Relaxed structures from a DFT study of HCOOH adsorbed on Si(100)-(2×1), with one NH2 and one H on each dimer, and every NH2 on the same side of the row

They can include metastable forms and reference structures, such as a clean host or a free molecule. Learned potentials proposed many of the starting structures, and made any amorphous part.

A slab (CH30N4O2Si56), relaxed in r2SCAN+rVV10 with the first 32 atoms held:
93
Lattice="10.8715 0 0 0 10.8715 0 0 0 28" pbc="T T F"
H 0.806 0.806 5.006
H 6.239 0.804 5
H 1.912 1.912 5.006
H 7.35 1.914 5
H 3.524 3.524 5.006
H 8.957 3.522 5
H 4.63 4.63 5.006
H 10.068 4.632 5
H 0.804 6.239 5
H 6.242 6.242 5.006
H 7.348 7.348 5.006
H 1.914 7.35 5
H 3.522 8.957 5
H 8.959 8.959 5.006
H 4.632 10.068 5
H 10.066 10.066 5.006
Si 0 0 5.928
Si 5.436 0 5.928
Si 2.718 2.718 5.928
Si 8.154 2.718 5.928
Si 0 5.436 5.928
Si 5.436 5.436 5.928
Si 2.718 8.154 5.928
Si 8.154 8.154 5.928
Si 4.077 1.359 7.287
Si 9.513 1.359 7.287
Si 1.359 4.077 7.287
Si 6.795 4.077 7.287
Si 4.077 6.795 7.287
Si 9.513 6.795 7.287
Si 1.359 9.513 7.287
Si 6.795 9.513 7.287
Si 8.132 0.022 8.642
Si 5.452 2.697 8.644
Si 10.85 2.743 8.646
Si 8.181 5.415 8.643
Si 2.692 5.458 8.644
Si 0.022 8.126 8.642
Si 5.415 8.177 8.644
Si 2.742 10.854 8.644
Si 1.366 1.368 9.925
Si 4.067 4.075 9.924
Si 6.801 6.797 9.917
Si 9.51 9.505 9.915
Si 6.795 1.361 10.075
Si 9.521 4.085 10.086
Si 1.351 6.785 10.084
Si 4.076 9.513 10.079
Si 5.445 5.429 11.222
Si 8.159 8.15 11.246
Si 0.012 10.856 11.22
Si 2.709 2.729 11.266
Si 8.156 2.722 11.468
Si 0.006 5.428 11.51
Si 2.72 8.139 11.466
Si 5.446 10.868 11.474
Si 9.595 1.28 12.687
Si 4.02 1.429 12.72
Si 6.727 4.152 12.719
Si 4.171 6.727 12.698
Si 9.434 6.863 12.747
Si 6.88 9.45 12.731
Si 1.289 9.567 12.714
Si 1.445 4.019 12.794
Si 2.225 0.489 13.911
Si 0.501 2.178 13.943
Si 4.941 3.22 13.938
Si 7.622 5.949 13.947
Si 10.364 8.664 13.947
Si 3.276 4.97 13.987
Si 5.938 7.675 13.96
Si 8.678 10.395 13.96
H 2.581 0.123 15.322
H 5.331 2.839 15.333
H 7.953 5.574 15.351
H 10.748 8.306 15.351
N 8.399 0.087 15.596
N 10.808 2.488 15.596
N 3.088 5.546 15.613
N 5.611 8.159 15.599
H 7.719 0.834 15.681
H 2.611 6.433 15.718
H 5.129 9.039 15.728
H 10.132 1.782 15.891
H 10.365 4.013 16.046
H 5.185 7.453 16.189
H 0.677 2.52 16.294
H 2.761 4.913 16.334
H 8.159 10.239 16.269
O 10.229 4.937 16.477
C 0.268 5.108 17.408
O 1.165 4.337 17.683
H 0.128 6.068 17.929

A slab (CH30N4O2Si56), relaxed in r2SCAN+rVV10 with the first 32 atoms held:
93
Lattice="10.8715 0 0 0 10.8715 0 0 0 28" pbc="T T F"
H 0.806 0.806 5.006
H 6.239 0.804 5
H 1.912 1.912 5.006
H 7.35 1.914 5
H 3.524 3.524 5.006
H 8.957 3.522 5
H 4.63 4.63 5.006
H 10.068 4.632 5
H 0.804 6.239 5
H 6.242 6.242 5.006
H 7.348 7.348 5.006
H 1.914 7.35 5
H 3.522 8.957 5
H 8.959 8.959 5.006
H 4.632 10.068 5
H 10.066 10.066 5.006
Si 0 0 5.928
Si 5.436 0 5.928
Si 2.718 2.718 5.928
Si 8.154 2.718 5.928
Si 0 5.436 5.928
Si 5.436 5.436 5.928
Si 2.718 8.154 5.928
Si 8.154 8.154 5.928
Si 4.077 1.359 7.287
Si 9.513 1.359 7.287
Si 1.359 4.077 7.287
Si 6.795 4.077 7.287
Si 4.077 6.795 7.287
Si 9.513 6.795 7.287
Si 1.359 9.513 7.287
Si 6.795 9.513 7.287
Si 8.131 0.025 8.644
Si 5.461 2.699 8.643
Si 10.847 2.741 8.642
Si 8.168 5.415 8.646
Si 2.697 5.461 8.645
Si 0.026 8.134 8.643
Si 5.412 8.175 8.646
Si 2.741 10.841 8.642
Si 1.355 1.349 9.909
Si 4.087 4.086 9.921
Si 6.785 6.792 9.93
Si 9.515 9.515 9.917
Si 6.793 1.361 10.083
Si 9.507 4.077 10.078
Si 1.368 6.805 10.082
Si 4.074 9.507 10.087
Si 0 0.001 11.242
Si 2.735 2.697 11.205
Si 8.162 8.149 11.227
Si 5.427 5.443 11.271
Si 8.154 2.717 11.486
Si 0.003 5.441 11.459
Si 2.728 8.147 11.507
Si 5.441 10.861 11.476
Si 9.593 1.294 12.737
Si 4.01 1.428 12.716
Si 1.447 3.995 12.659
Si 6.729 4.152 12.741
Si 9.447 6.865 12.715
Si 6.887 9.44 12.711
Si 1.284 9.59 12.734
Si 4.166 6.737 12.795
Si 2.208 0.524 13.94
Si 0.521 2.254 13.946
Si 4.929 3.217 13.94
Si 3.198 4.909 13.944
Si 10.356 8.662 13.938
Si 7.67 5.941 13.954
Si 5.995 7.682 14.007
Si 8.658 10.385 13.97
H 2.584 0.159 15.344
H 5.289 2.81 15.333
H 8.103 5.557 15.331
H 10.735 8.277 15.335
N 0.232 2.844 15.574
N 2.612 5.22 15.6
N 5.784 8.223 15.64
N 8.31 10.856 15.608
H 7.875 0.889 15.735
H 10.331 3.496 15.657
H 1.762 4.686 15.787
H 2.43 6.197 15.803
H 5.172 9.011 15.803
H 7.813 10.167 16.16
H 0.114 2.131 16.284
H 5.633 7.491 16.326
H 3.547 4.651 16.804
O 5.74 5.536 16.881
O 4.052 4.239 17.606
C 5.266 4.725 17.651
H 5.839 4.304 18.492

A slab (CH30N4O2Si56), relaxed in r2SCAN+rVV10 with the first 32 atoms held:
93
Lattice="10.8715 0 0 0 10.8715 0 0 0 28" pbc="T T F"
H 0.806 0.806 5.006
H 6.239 0.804 5
H 1.912 1.912 5.006
H 7.35 1.914 5
H 3.524 3.524 5.006
H 8.957 3.522 5
H 4.63 4.63 5.006
H 10.068 4.632 5
H 0.804 6.239 5
H 6.242 6.242 5.006
H 7.348 7.348 5.006
H 1.914 7.35 5
H 3.522 8.957 5
H 8.959 8.959 5.006
H 4.632 10.068 5
H 10.066 10.066 5.006
Si 0 0 5.928
Si 5.436 0 5.928
Si 2.718 2.718 5.928
Si 8.154 2.718 5.928
Si 0 5.436 5.928
Si 5.436 5.436 5.928
Si 2.718 8.154 5.928
Si 8.154 8.154 5.928
Si 4.077 1.359 7.287
Si 9.513 1.359 7.287
Si 1.359 4.077 7.287
Si 6.795 4.077 7.287
Si 4.077 6.795 7.287
Si 9.513 6.795 7.287
Si 1.359 9.513 7.287
Si 6.795 9.513 7.287
Si 8.133 0.023 8.644
Si 5.461 2.697 8.644
Si 10.85 2.739 8.643
Si 8.172 5.413 8.642
Si 2.696 5.462 8.644
Si 0.025 8.135 8.645
Si 5.409 8.177 8.643
Si 2.738 10.846 8.643
Si 1.353 1.35 9.921
Si 4.082 4.084 9.919
Si 6.787 6.793 9.918
Si 9.518 9.518 9.923
Si 6.795 1.358 10.081
Si 9.513 4.077 10.075
Si 1.369 6.806 10.085
Si 4.068 9.507 10.084
Si 2.73 2.705 11.219
Si 8.155 8.148 11.222
Si 5.429 5.444 11.253
Si 0.005 10.866 11.26
Si 8.167 2.71 11.477
Si 0.005 5.441 11.463
Si 2.722 8.153 11.511
Si 5.438 10.858 11.469
Si 9.597 1.295 12.748
Si 4.005 1.415 12.712
Si 1.435 3.997 12.688
Si 6.736 4.146 12.712
Si 9.454 6.875 12.71
Si 6.874 9.434 12.704
Si 4.165 6.733 12.775
Si 1.286 9.585 12.763
Si 4.943 3.208 13.909
Si 3.222 4.898 13.926
Si 7.671 5.937 13.919
Si 10.331 8.677 13.946
Si 2.223 0.513 13.962
Si 0.534 2.236 13.97
Si 5.987 7.66 13.991
Si 8.626 10.395 13.965
H 5.293 2.858 15.325
H 8.048 5.56 15.323
H 10.645 8.274 15.348
H 2.61 0.171 15.361
N 0.27 2.789 15.614
N 2.683 5.251 15.593
N 8.212 10.865 15.582
H 7.932 0.952 15.73
H 10.355 3.415 15.745
N 5.742 8.11 15.655
H 1.898 4.65 15.847
H 2.54 6.921 15.795
O 2.638 7.923 15.938
H 4.835 8.494 15.895
H 7.583 10.245 16.079
H 0.221 2.061 16.316
H 3.412 5.073 16.279
H 6.011 7.432 16.353
C 1.893 8.315 16.968
H 1.29 7.498 17.409
O 1.878 9.44 17.387

A slab (CH30N4O2Si56), relaxed in r2SCAN+rVV10 with the first 32 atoms held:
93
Lattice="10.8715 0 0 0 10.8715 0 0 0 28" pbc="T T F"
H 0.806 0.806 5.006
H 6.239 0.804 5
H 1.912 1.912 5.006
H 7.35 1.914 5
H 3.524 3.524 5.006
H 8.957 3.522 5
H 4.63 4.63 5.006
H 10.068 4.632 5
H 0.804 6.239 5
H 6.242 6.242 5.006
H 7.348 7.348 5.006
H 1.914 7.35 5
H 3.522 8.957 5
H 8.959 8.959 5.006
H 4.632 10.068 5
H 10.066 10.066 5.006
Si 0 0 5.928
Si 5.436 0 5.928
Si 2.718 2.718 5.928
Si 8.154 2.718 5.928
Si 0 5.436 5.928
Si 5.436 5.436 5.928
Si 2.718 8.154 5.928
Si 8.154 8.154 5.928
Si 4.077 1.359 7.287
Si 9.513 1.359 7.287
Si 1.359 4.077 7.287
Si 6.795 4.077 7.287
Si 4.077 6.795 7.287
Si 9.513 6.795 7.287
Si 1.359 9.513 7.287
Si 6.795 9.513 7.287
Si 8.141 0.021 8.648
Si 5.453 2.697 8.649
Si 10.847 2.742 8.643
Si 2.703 5.439 8.642
Si 8.175 5.413 8.644
Si 0.011 8.153 8.637
Si 5.414 8.175 8.641
Si 2.742 10.85 8.644
Si 1.358 1.361 9.919
Si 6.792 6.795 9.921
Si 4.061 4.049 9.954
Si 1.353 6.8 10.025
Si 9.523 9.532 9.956
Si 6.808 1.367 10.072
Si 9.506 4.072 10.079
Si 4.085 9.517 10.077
Si 5.443 5.418 11.238
Si 8.142 8.163 11.247
Si 0.031 0.027 11.281
Si 2.683 2.687 11.292
Si 10.869 5.469 11.424
Si 2.721 8.117 11.427
Si 5.461 0.006 11.466
Si 8.169 2.7 11.495
Si 4.027 1.404 12.741
Si 1.411 4.082 12.691
Si 6.721 4.129 12.733
Si 4.15 6.719 12.701
Si 9.42 6.841 12.705
Si 6.858 9.444 12.748
Si 1.297 9.514 12.69
Si 9.598 1.279 12.777
Si 4.904 3.236 13.939
Si 7.622 5.944 13.929
Si 10.352 8.622 13.904
Si 3.197 4.971 13.951
Si 5.916 7.632 13.957
Si 8.658 10.338 13.99
Si 2.691 10.831 14.033
Si 0.1 2.721 14.057
H 3.605 9.895 14.768
N 9.861 3.705 14.913
O 1.259 2.121 15.098
H 5.278 2.878 15.348
H 9.034 3.322 15.346
H 10.746 8.245 15.305
H 10.158 4.548 15.383
H 7.937 5.661 15.363
C 1.707 0.854 15.455
N 2.71 5.52 15.525
N 5.44 7.845 15.626
N 8.224 10.606 15.652
H 7.356 0.217 15.842
H 4.698 8.515 15.786
H 0.725 10.043 15.795
O 0.585 0.116 15.944
H 3.401 6.071 16.022
H 2.308 4.828 16.145
H 8.962 0.089 16.249
H 2.405 1.016 16.291
H 6.199 8.048 16.266

A slab (H28N4Si56), relaxed in r2SCAN+rVV10 with the first 32 atoms held:
88
Lattice="10.8715 0 0 0 10.8715 0 0 0 28" pbc="T T F"
H 0.806 0.806 5.006
H 6.239 0.804 5
H 1.912 1.912 5.006
H 7.35 1.914 5
H 3.524 3.524 5.006
H 8.957 3.522 5
H 4.63 4.63 5.006
H 10.068 4.632 5
H 0.804 6.239 5
H 6.242 6.242 5.006
H 7.348 7.348 5.006
H 1.914 7.35 5
H 3.522 8.957 5
H 8.959 8.959 5.006
H 4.632 10.068 5
H 10.066 10.066 5.006
Si 0 0 5.928
Si 5.436 0 5.928
Si 2.718 2.718 5.928
Si 8.154 2.718 5.928
Si 0 5.436 5.928
Si 5.436 5.436 5.928
Si 2.718 8.154 5.928
Si 8.154 8.154 5.928
Si 4.077 1.359 7.287
Si 9.513 1.359 7.287
Si 1.359 4.077 7.287
Si 6.795 4.077 7.287
Si 4.077 6.795 7.287
Si 9.513 6.795 7.287
Si 1.359 9.513 7.287
Si 6.795 9.513 7.287
Si 8.131 0.024 8.645
Si 5.462 2.695 8.642
Si 10.849 2.741 8.644
Si 8.177 5.412 8.642
Si 2.695 5.46 8.644
Si 0.022 8.135 8.644
Si 5.413 8.176 8.643
Si 2.737 10.85 8.644
Si 1.354 1.357 9.923
Si 4.08 4.076 9.916
Si 6.795 6.793 9.917
Si 9.515 9.517 9.925
Si 6.799 1.363 10.084
Si 9.511 4.074 10.082
Si 1.357 6.798 10.081
Si 4.075 9.514 10.079
Si 2.728 2.71 11.231
Si 5.443 5.428 11.236
Si 8.159 8.147 11.233
Si 10.867 0.006 11.253
Si 8.167 2.71 11.49
Si 0 5.433 11.477
Si 2.72 8.153 11.48
Si 5.442 10.865 11.473
Si 4.017 1.429 12.721
Si 1.442 4.004 12.709
Si 6.728 4.144 12.725
Si 4.149 6.713 12.717
Si 9.441 6.862 12.728
Si 6.862 9.424 12.715
Si 1.287 9.583 12.731
Si 9.587 1.284 12.763
Si 2.219 0.508 13.935
Si 4.922 3.235 13.928
Si 7.641 5.947 13.94
Si 10.367 8.655 13.943
Si 0.531 2.234 13.968
Si 3.199 4.951 13.96
Si 5.917 7.643 13.964
Si 8.637 10.338 13.966
H 2.592 0.137 15.34
H 5.301 2.852 15.327
H 8.02 5.57 15.34
H 10.732 8.291 15.348
N 2.661 5.471 15.522
N 0.295 2.772 15.617
N 5.395 7.967 15.597
N 8.114 10.575 15.618
H 4.52 8.471 15.681
H 7.348 0.348 15.764
H 10.497 3.519 15.755
H 2.127 4.8 16.06
H 3.334 5.95 16.106
H 6.084 8.414 16.191
H 0.147 2.063 16.322
H 8.828 10.747 16.313
